Relaxed point defects in Zr2AlC (P63/mmc)

Each is one defect in a periodic cell, named by the atoms that it adds and removes. Nearby atoms may have rearranged, and its site needn't be the most stable one. Unless it was free, the lattice is the bulk crystal's, which may come from another functional.

One interstitial Ag atom (AgAl18C18Zr36), relaxed in r2SCAN with the lattice free:
73
Lattice="9.9766 0 0 4.9883 -8.64 0 0 0 -14.6348" pbc="T T T"
C 6.653 -5.787 -14.631
C 9.988 -5.784 -14.607
C 13.313 -5.797 -14.592
C 4.982 -2.901 -14.607
C 8.302 -2.911 -14.592
C 3.331 -0.015 -14.592
C 6.653 -0.027 -14.628
C 9.976 -0.038 -14.607
C 11.641 -2.908 -14.524
Zr 6.65 -7.697 -13.356
Zr 9.986 -7.702 -13.357
Zr 13.305 -7.717 -13.357
Zr 5 -4.831 -13.356
Zr 8.307 -4.835 -13.356
Zr 6.644 -1.944 -13.357
Zr 11.644 -4.846 -13.305
Zr 3.341 -1.936 -13.305
Zr 9.961 -1.941 -13.305
Al 4.977 -6.753 -10.958
Al 8.327 -6.756 -10.958
Al 11.647 -6.811 -10.958
Al 3.395 -3.894 -10.958
Al 6.654 -3.854 -10.958
Al 9.921 -3.914 -10.958
Al 5.042 -0.951 -10.958
Al 8.257 -0.961 -10.958
Al 1.653 -0.915 -10.958
Zr 6.65 -7.697 -8.56
Zr 9.986 -7.702 -8.559
Zr 13.305 -7.717 -8.559
Zr 5 -4.831 -8.56
Zr 8.307 -4.835 -8.56
Zr 11.644 -4.846 -8.611
Zr 3.341 -1.936 -8.611
Zr 6.644 -1.944 -8.559
Zr 9.961 -1.941 -8.611
C 11.641 -2.907 -7.392
C 6.653 -5.787 -7.285
C 9.988 -5.784 -7.308
C 13.313 -5.797 -7.324
C 4.982 -2.901 -7.308
C 8.302 -2.911 -7.324
C 3.331 -0.015 -7.324
C 6.653 -0.027 -7.287
C 9.976 -0.038 -7.308
Zr 3.287 -3.86 -6.1
Zr 10.005 -3.836 -6.1
Zr 1.678 -1.026 -6.1
Zr 4.99 -6.769 -6.024
Zr 8.334 -6.737 -6.024
Zr 11.663 -6.729 -6.029
Zr 6.634 -3.857 -6.024
Zr 4.963 -0.978 -6.029
Zr 8.321 -1.016 -6.029
Al 7.218 -8.243 -3.64
Al 13.205 -7.842 -3.64
Al 10.145 -7.726 -3.64
Ag 6.652 -5.788 -3.64
Al 4.244 -5.048 -3.64
Al 11.442 -4.757 -3.64
Al 8.497 -4.071 -3.64
Al 3.366 -2.155 -3.64
Al 6.586 -1.794 -3.64
Al 10.138 -1.81 -3.64
Zr 4.99 -6.769 -1.257
Zr 8.334 -6.737 -1.257
Zr 11.663 -6.729 -1.252
Zr 6.634 -3.857 -1.257
Zr 4.963 -0.978 -1.252
Zr 8.321 -1.016 -1.252
Zr 3.287 -3.86 -1.181
Zr 10.005 -3.836 -1.181
Zr 1.678 -1.026 -1.181
